Relaxed structures: amorphous Hf32Si30Nb20Zr18 oxide

A learned potential made each cell by melting and quenching, and DFT then relaxed it at 0 K.

A cell of the glass, with its volume free (Hf10Nb6O67Si10Zr6), relaxed in r2SCAN+rVV10:
99
Lattice="10.9054 0 0 0 10.9054 0 0 0 10.9054" pbc="T T T"
O 4.671 2.964 0.046
O 3.057 5.307 0.03
Si 4.151 6.454 0.037
Zr 2.696 3.279 0.123
O 8.087 6.411 0.116
O 10.802 8.668 0.102
O 5.695 5.985 0.283
O 2.126 9.742 0.39
O 6.852 1.533 0.603
O 8.311 10.112 0.607
O 0.574 3.282 0.692
O 2.717 1.358 0.876
O 10.688 6.129 0.853
O 3.924 7.803 0.915
Si 7.995 2.59 1.091
O 7.061 3.842 1.616
Nb 7.116 5.664 1.705
O 4.441 10.331 1.671
Hf 0.875 9.275 2.017
Si 3.253 0.527 2.122
O 9.022 2.136 2.212
O 2.712 3.765 2.327
Si 10.235 6.436 2.365
Hf 8.572 9.53 2.408
O 6.787 8.513 2.478
Hf 0.761 3.728 2.601
O 9.957 8.033 2.58
O 10.373 10.561 2.628
O 8.777 5.77 2.653
O 2.226 10.516 3.05
O 6.012 5.912 3.16
O 1.532 7.966 3.248
O 3.669 1.519 3.349
O 0.489 5.704 3.264
Nb 5.194 9.146 3.268
O 0.926 1.9 3.397
O 8.025 0.031 3.684
O 3.983 7.928 3.832
Hf 9.824 1.323 3.873
O 6.032 2.49 3.923
Hf 4.175 3.457 3.907
O 3.658 5.404 4.138
O 10.239 3.536 4.189
O 5.349 10.677 4.285
Zr 2.195 6.704 4.573
Zr 2.072 1.03 4.826
Nb 6.824 1.131 4.884
Hf 5.476 6.318 5.069
O 6.075 8.344 5.097
O 0.114 0.424 5.338
O 8.491 1.832 5.338
O 2.918 2.888 5.322
Si 10.693 4.165 5.606
O 1.201 5.024 5.626
O 5.269 4.315 5.769
O 7.326 6.117 5.865
O 3.912 6.953 6.242
O 1.446 7.837 6.322
O 9.53 4.929 6.362
O 7.092 10.415 6.387
O 0.323 2.926 6.538
O 9.648 7.536 6.472
Si 6.142 9.066 6.547
O 6.003 1.846 6.556
Si 8.649 6.221 6.754
O 2.064 1.071 6.918
Si 0.066 8.154 7.142
Zr 2.153 3.664 7.242
O 4.877 9.819 7.312
Zr 0.149 0.9 7.389
Nb 5.618 3.644 7.528
O 6.578 7.962 7.627
O 10.9 9.705 7.618
Hf 2.927 7.273 7.871
Hf 6.062 0.427 8.014
O 3.962 3.169 8.04
O 2.38 5.457 8.035
O 6.01 5.164 8.443
O 8.466 6.178 8.377
O 9.847 2.145 8.479
O 0.485 7.583 8.669
O 6.309 2.321 9.002
O 2.736 9.118 8.985
O 7.631 10.795 9.045
O 1.551 3.034 9.22
O 10.497 4.995 9.291
Zr 6.739 6.923 9.337
O 4.355 7.194 9.431
O 0.588 0.379 9.492
O 8.563 8.373 9.52
Nb 0.953 9.535 9.679
Nb 10.494 3.266 9.798
O 4.952 0.409 9.919
Hf 9.875 6.805 10.053
Si 7.708 9.609 10.114
O 6.204 8.898 10.315
Si 5.659 1.833 10.446
Hf 4.132 9.385 10.577
O 8.847 3.183 10.768

A cell of the glass, with its volume free (Hf10Nb6O65Si9Zr6), relaxed in r2SCAN+rVV10:
96
Lattice="10.8329 0 0 0 10.8329 0 0 0 10.8329" pbc="T T T"
O 9.707 4.189 0.238
O 5.385 4.207 0.506
O 3.414 2.044 0.617
O 8.185 6.765 0.613
O 0.758 10.418 0.83
O 10.556 2.149 1.143
O 1.263 4.304 1.317
Hf 3.308 7.826 1.447
Si 10.607 3.769 1.547
O 3.435 5.76 1.478
O 9.827 8.592 1.51
O 7.697 2.297 1.609
O 7.157 8.684 1.737
Si 0.316 0.757 1.82
Si 8.521 7.753 1.872
O 1.363 7.934 1.974
O 3.801 9.788 1.951
Nb 4.921 4.709 2.187
Hf 3.587 1.042 2.336
O 6.588 5.441 2.484
O 5.605 0.498 2.577
O 9.841 0.356 2.685
O 1.544 1.231 2.818
O 4.755 2.883 2.829
O 9.725 4.199 2.839
Hf 5.61 9.38 2.877
O 4.683 7.566 3.003
Hf 6.745 2.01 3.246
O 8.892 6.989 3.21
Nb 0.123 8.422 3.53
Hf 8.192 5.176 3.781
Si 9.261 0.091 4.18
O 1.189 9.724 4.16
O 7.719 0.588 4.269
O 3.529 0.662 4.312
O 9.361 9.308 4.294
O 6.92 3.664 4.398
O 4.523 5.134 4.422
O 0.489 7.152 4.745
O 5.436 9.235 4.865
Zr 1.589 0.747 5.137
O 6.735 6.408 5.058
Hf 4.705 7.146 5.061
O 10.219 0.894 5.221
O 5.326 2.051 5.529
O 2.831 7.515 5.482
O 8.893 4.925 5.638
O 2.042 2.596 5.735
Nb 5.298 3.89 5.725
Zr 4.815 0.097 5.878
O 1.16 5.454 6.258
Si 1.41 7.132 6.29
O 2.944 10.493 6.456
O 3.766 4.205 6.817
Si 9.289 3.956 6.87
O 8.475 2.535 6.992
O 10.744 3.25 7.038
Nb 1.845 3.958 7.05
Zr 7.325 6.382 6.956
O 8.511 7.888 7.022
O 0.285 8.219 6.955
O 5.22 7.163 7.105
O 0.87 0.68 7.183
O 6.338 4.454 7.232
Nb 9.862 1.214 7.513
O 5.75 0.196 7.605
O 9.392 10.214 7.669
O 2.222 6.984 7.804
Si 9.754 8.606 7.78
O 9.081 5.16 7.98
Nb 2.187 10.455 8.311
Hf 3.854 7.391 8.682
O 3.642 9.387 8.704
O 1.737 4.122 8.953
Si 6.267 0.151 9.137
O 2.689 1.188 9.15
O 4.755 2.743 9.116
O 10.007 1.693 9.249
O 6.904 6.434 9.153
O 0.864 9.567 9.207
Hf 5.7 4.428 9.345
O 9.626 8.024 9.348
O 6.892 9.514 9.406
O 7.4 1.215 9.527
O 4.012 5.563 9.535
O 7.634 4.026 9.862
Zr 9.125 5.726 9.909
Si 3.998 1.65 10.015
O 5.028 0.396 10.187
O 0.192 6.301 10.504
O 2.357 7.538 10.473
Hf 6.737 7.946 10.464
Zr 8.537 2.401 10.623
Zr 2.014 5.32 10.562
O 4.869 7.871 10.83
Hf 0.439 8.451 10.819

A cell of the glass, with its volume free (Hf11Nb6O67Si10Zr5), relaxed in r2SCAN+rVV10:
99
Lattice="10.9936 0 0 0 10.9936 0 0 0 10.9936" pbc="T T T"
O 6.286 6.043 0.058
O 4.195 10.294 0.244
O 10.378 7.492 0.534
Si 4.778 5.736 0.641
O 4.242 1.976 0.894
O 8.781 5.312 0.905
O 7.945 7.948 0.88
Si 9.368 8.729 0.873
Hf 2.859 8.811 0.861
O 0.254 3.956 0.976
Si 7.558 6.376 1.096
O 9.764 1.215 1.249
Hf 9.309 3.346 1.195
O 7.192 2.786 1.251
Hf 0.41 5.953 1.397
O 4.216 7.021 1.463
Zr 2.38 3.141 1.579
O 4.871 4.43 1.587
O 1.655 7.538 1.915
O 1.244 1.762 2.125
O 9.834 9.628 2.114
Nb 5.69 2.792 2.219
O 2.131 5.059 2.298
O 1.843 10.244 2.416
Hf 0.012 0.258 2.566
O 6.998 6.28 2.61
O 9.059 3.157 3.192
O 10.566 6.142 3.227
Hf 3.046 6.668 3.18
O 5.772 1.1 3.282
O 3.536 2.882 3.251
O 3.552 8.636 3.332
Si 2.519 9.768 3.83
O 6.129 3.694 3.865
O 4.401 5.622 4.187
O 10.712 0.88 4.407
Zr 6.498 5.797 4.431
O 3.443 10.877 4.599
Si 0.163 5.789 4.672
O 1.687 6.476 4.805
O 1.313 9.301 4.814
O 6.356 9.857 4.759
Nb 5.242 0.329 4.867
Hf 4.136 3.742 4.896
O 10.937 4.254 5.039
Zr 9.106 3.433 5.094
O 8.266 5.298 5.36
O 6.044 7.336 5.582
O 4.859 2.037 5.812
Si 10.648 0.742 6.011
O 10.61 6.666 6
O 2.677 3.988 6.174
O 5.617 4.693 6.286
Zr 1.283 7.979 6.296
O 8.599 8.21 6.326
O 9.451 10.666 6.304
O 7.562 2.545 6.495
O 3.306 8.281 6.464
Hf 6.637 8.901 6.49
O 10.079 2.144 6.629
O 1.01 0.296 6.765
O 5.878 0.015 6.939
Nb 8.99 6.248 7.226
Si 9.325 9.382 7.25
Zr 5.874 2.062 7.6
O 9.439 4.499 7.58
O 10.828 8.974 7.728
Si 2.719 3.717 7.757
O 7.147 6.374 7.88
Nb 5.698 5.176 8.038
O 1.874 2.367 8.072
Hf 8.787 2.733 8.208
O 4.307 3.465 8.181
O 8.029 9.569 8.224
O 4.157 6.295 8.326
O 1.797 7.446 8.311
Nb 3.636 8.532 8.285
O 5.523 8.836 8.333
O 2.839 10.203 8.414
Nb 1.471 0.658 8.644
O 2.058 4.879 8.623
O 6.817 3.696 8.662
O 9.711 6.931 8.726
O 7.663 1.075 8.778
O 10.693 0.7 9.155
Hf 6.471 10.475 9.296
O 5.049 0.986 9.448
Si 2.697 6.14 9.504
Hf 0.24 8.053 9.72
O 3.431 7.745 10.086
O 9.163 2.676 10.197
O 2.467 1.148 10.287
Hf 9.078 0.569 10.497
O 1.306 6.393 10.463
O 9.707 9.552 10.465
O 3.676 5.225 10.555
O 1.42 9.375 10.632
Si 4.002 0.834 10.738
O 7.366 10.646 10.97

A cell of the glass, with its volume free (Hf10Nb8O70Si9Zr6), relaxed in r2SCAN+rVV10:
103
Lattice="11.1141 0 0 0 11.1141 0 0 0 11.1141" pbc="T T T"
O 9.019 4.421 0.02
Hf 2.402 4.538 0.016
O 6.8 10.601 0.445
Hf 1.227 10.892 0.589
O 6.319 4.905 0.749
O 1.707 6.61 0.724
O 0.515 4.447 0.844
Si 7.89 0.562 0.919
Si 0.118 6.035 0.931
O 7.27 2.058 1.111
Hf 3.442 7.578 1.249
O 7.053 7.899 1.224
Zr 7.821 3.865 1.524
O 10.837 10.208 1.709
O 1.383 1.406 1.776
O 2.953 3.717 1.796
O 2.467 9.396 1.893
O 8.484 0.159 2.387
O 10.624 6.342 2.371
O 4.916 6.941 2.39
Si 6.434 7.392 2.611
Nb 1.757 2.8 2.924
Si 9.741 10.398 2.855
O 8.91 4.282 3.137
O 2.607 7.356 3.382
O 7.327 6.39 3.549
Si 2.426 8.966 3.457
O 9.226 9.009 3.516
O 11.066 2.876 3.823
O 6.536 3.508 3.771
O 1.552 4.805 3.832
O 6.443 8.603 3.765
Hf 10.637 5.017 3.871
O 5.856 0.378 3.951
O 10.43 0.104 4.195
O 1.086 9.281 4.239
O 3.735 9.639 4.157
O 2.58 1.912 4.295
O 8.353 1.817 4.706
Nb 5.449 9.911 4.841
Nb 6.318 1.989 4.886
Hf 7.785 4.815 4.911
O 9.485 6.293 4.925
Zr 8.35 7.969 4.905
Hf 2.807 5.953 4.965
Si 0.256 10.275 5.172
O 4.393 4.924 5.335
Nb 10.007 2.121 5.431
O 9.554 3.945 5.681
O 4.644 2.225 5.769
O 1.177 0.098 6.047
O 10.341 9.317 5.98
O 7.172 9.443 5.972
O 3.467 7.49 6.075
Zr 2.573 1.548 6.331
O 6.863 3.476 6.335
O 7.109 6.213 6.3
O 6.844 0.876 6.541
O 4.879 10.376 6.548
O 1.625 5.356 6.555
O 0.885 2.695 6.677
Zr 4.888 4.063 7.049
O 9.706 1.386 7.109
O 8.882 7.801 7.121
Si 4.105 7.328 7.546
Si 10.168 8.749 7.509
O 5.606 7.979 7.555
O 3.118 3.191 7.65
Nb 6.574 10.272 7.694
Nb 1.275 4.173 7.969
O 0.252 7.795 7.952
O 2.956 0.463 8.129
Zr 7.153 2.249 8.088
O 4.358 5.788 8.054
Nb 7.355 6.977 8.068
O 5.263 2.018 8.526
O 9.979 9.95 8.524
O 3.086 8.072 8.597
O 10.693 4.412 8.741
O 7.663 0.354 8.752
O 6.287 4.273 8.759
O 8.484 5.632 8.809
O 7.519 8.842 8.891
Hf 9.838 0.7 9.18
O 8.8 2.829 9.151
O 5.349 10.16 9.169
O 1.894 5.577 9.294
Zr 3.349 9.967 9.44
Hf 3.463 1.96 9.5
Si 9.258 4.37 9.528
Hf 1.147 7.408 9.63
O 1.786 3.089 9.74
O 6.325 6.861 9.825
O 0.462 0.573 10.075
Nb 5.457 5.162 10.264
O 4.212 3.628 10.434
O 1.688 9.189 10.46
O 10.663 6.76 10.702
Hf 6.393 8.89 10.708
O 3.154 0.405 10.78
O 9.097 0.645 10.992
O 3.918 6.068 11.013
O 4.418 8.782 11.097

A cell of the glass, with its volume free (Hf10Nb6O67Si10Zr6), relaxed in r2SCAN+rVV10:
99
Lattice="11.0684 0 0 0 11.0684 0 0 0 11.0684" pbc="T T T"
O 6.989 2.317 0.268
Si 1.774 4.345 0.432
O 0.095 10.709 0.357
Zr 5.285 4.147 0.504
O 9.721 1.853 0.739
O 1.304 5.829 0.807
Nb 6.487 7.055 0.768
O 0.63 3.265 0.946
O 0.327 8.178 1.041
O 4.398 0.112 1.104
Nb 7.978 1.022 1.081
O 3.21 3.983 1.086
O 5.177 8.298 1.119
O 8.002 8.053 1.238
Nb 3.624 1.816 1.389
Si 0.344 9.691 1.545
O 6.403 5.471 1.691
O 5.11 2.71 2.016
O 7.26 10.529 1.964
O 9.041 4.585 2.067
O 1.804 10.008 2.216
Zr 5.322 9.911 2.288
Hf 10.186 2.988 2.396
O 10.274 9.9 2.735
O 2.626 1.615 2.914
O 8.412 1.763 2.911
Hf 8.51 8.787 3.012
Si 9.225 5.444 3.434
O 9.397 7.052 3.358
O 0.033 1.554 3.575
O 6.51 8.395 3.572
Si 2.314 9.504 3.642
O 3.901 9.232 3.725
O 5.468 0.187 3.874
O 10.638 4.604 3.89
O 1.425 8.237 4.093
O 8.308 10.338 4.4
O 8.202 5.078 4.612
Zr 10.135 0.109 4.723
Hf 7.139 1.067 4.662
Zr 1.815 1.7 4.794
O 2.217 10.627 4.836
O 1.663 3.637 4.866
O 5.052 6.644 4.995
Si 6.188 7.846 5.073
O 6.201 2.718 5.226
O 2.019 6.198 5.532
Hf 4.332 10.608 5.471
O 3.777 1.566 5.637
Nb 0.45 4.746 5.745
O 8.861 1.337 5.769
O 7.594 7.508 5.759
Nb 0.695 8.022 5.825
O 10.646 9.456 5.758
O 10.587 6.507 5.895
O 4.101 4.078 5.96
O 5.425 8.92 6.034
O 0.311 1.173 6.138
Nb 3.763 5.847 6.095
Si 4.905 2.66 6.162
O 6.158 0.255 6.306
Hf 8.362 5.8 6.468
O 9.98 3.984 6.603
O 1.912 8.414 7.15
O 6.644 5.394 7.29
Zr 9.861 2.01 7.45
O 1.448 4.455 7.388
O 3.942 10.415 7.531
O 5.143 2.471 7.733
O 3.961 6.362 7.856
Hf 6.086 10.01 7.886
O 9.145 6.719 8.073
O 8.039 10.157 8.14
O 2.466 2.124 8.216
O 8.192 2.284 8.404
Si 1.586 3.412 8.607
O 5.265 8.321 8.835
Hf 3.129 8.577 8.799
Hf 5.824 6.203 8.895
O 10.265 0.379 8.974
O 0.109 2.774 8.984
O 5.713 0.343 9.271
Zr 3.628 0.847 9.281
Hf 6.432 2.323 9.251
Si 9.092 10.34 9.346
Si 9.147 7.26 9.566
O 6.236 4.294 9.715
O 9.556 8.833 9.712
O 2.847 10.166 9.829
O 2.026 4.262 9.899
O 1.796 7.549 9.906
O 7.524 6.939 10.018
O 10.33 6.525 10.403
O 4.553 2.38 10.473
Hf 0.257 1.413 10.624
O 8.329 10.996 10.637
O 4.982 6.126 10.739
O 2.228 1.468 10.916
Si 0.7 7.062 10.997

A cell of the glass, with its volume free (Hf11Nb6O69Si10Zr6), relaxed in r2SCAN+rVV10:
102
Lattice="11.1369 0 0 0 11.1369 0 0 0 11.1369" pbc="T T T"
O 10.771 0.788 0.139
Nb 0.001 6.17 0.145
O 1.227 7.581 0.108
O 9.436 4.855 0.298
Zr 5.131 7.581 0.258
Nb 10.705 3.063 0.637
O 0.809 4.62 0.786
O 8.108 1.237 1.01
Nb 9.348 11.053 1.04
O 5.229 0.625 1.114
O 7.144 7.313 1.053
Zr 6.176 2.396 1.426
O 4.359 9.194 1.365
O 10.596 9.332 1.503
O 1.13 2.115 1.612
O 4.967 6.096 1.553
Hf 1.392 9.262 1.615
O 2.687 0.065 1.693
Hf 8.932 7.913 1.821
Si 4.276 10.732 1.856
O 10.62 6.586 1.965
O 7.205 4.248 2.119
O 9.849 3.076 2.272
O 4.68 3.075 2.53
Nb 6.603 5.887 2.519
O 8.265 9.74 2.492
O 10.16 0.63 2.733
O 1.95 7.966 3.03
O 7.016 1.69 3.258
O 2.506 5.256 3.306
O 8.061 6.898 3.323
Hf 0.973 1.179 3.369
O 1.207 10.341 3.485
O 4.485 10.834 3.523
Nb 8.782 2 3.579
Hf 0.804 6.21 3.562
Hf 3.793 4.025 3.983
O 5.4 5.638 4.13
O 10.705 7.97 4.245
O 2.243 2.577 4.274
O 0.029 4.688 4.466
O 6.005 8.819 4.534
Zr 7.78 9.904 4.454
O 8.784 0.473 4.927
Zr 1.731 8.968 4.875
O 10.992 1.747 4.966
O 8.726 3.092 5.022
O 3.721 8.472 5.237
Nb 4.622 10.213 5.258
O 1.547 6.951 5.463
Hf 5.361 7.072 5.55
Hf 0.871 3.362 5.627
Si 10.084 8.114 5.728
O 8.648 8.774 5.774
O 2.763 10.629 5.781
O 6.474 10.883 5.786
O 3.83 4.135 6.04
O 0.032 9.291 6.348
O 7.006 6.59 6.447
Hf 9.3 1.787 6.55
O 4.672 0.903 6.683
O 10.374 6.851 6.693
Si 0.839 6.532 6.883
O 1.105 4.968 6.966
Si 6.267 0.736 7.109
O 7.399 1.83 7.216
O 5.62 8.72 7.249
O 1.91 2.316 7.263
O 10.64 3.059 7.304
O 4.532 6.305 7.296
Si 4.146 4.718 7.541
O 9.906 0.157 7.561
Zr 2.895 0.671 7.774
Si 10.957 10.142 7.788
O 1.469 7.385 8.08
O 5.499 4.029 8.211
O 1.32 10.552 8.187
Hf 6.623 7.12 8.282
O 6.187 10.999 8.479
Hf 1.147 3.676 8.605
O 2.97 4.466 8.64
Si 5.345 9.616 8.602
O 3.747 9.873 8.631
O 8.317 7.985 8.7
O 10.598 9.131 9.027
O 7.92 4.707 9.076
O 10.747 5.16 9.391
Zr 2.174 8.65 9.457
O 3.116 1.187 9.645
Si 6.317 4.41 9.568
O 5.96 8.67 9.744
Si 9.247 8.632 9.814
Si 9.3 4.409 9.853
O 5.935 5.982 9.888
O 9.613 2.84 10.105
O 3.571 7.571 10.189
O 1.037 2.682 10.303
O 6.209 3.357 10.752
O 8.685 9.802 10.788
O 9.608 7.444 10.887
O 1.676 10.073 10.857
Hf 1.798 0.959 11.093
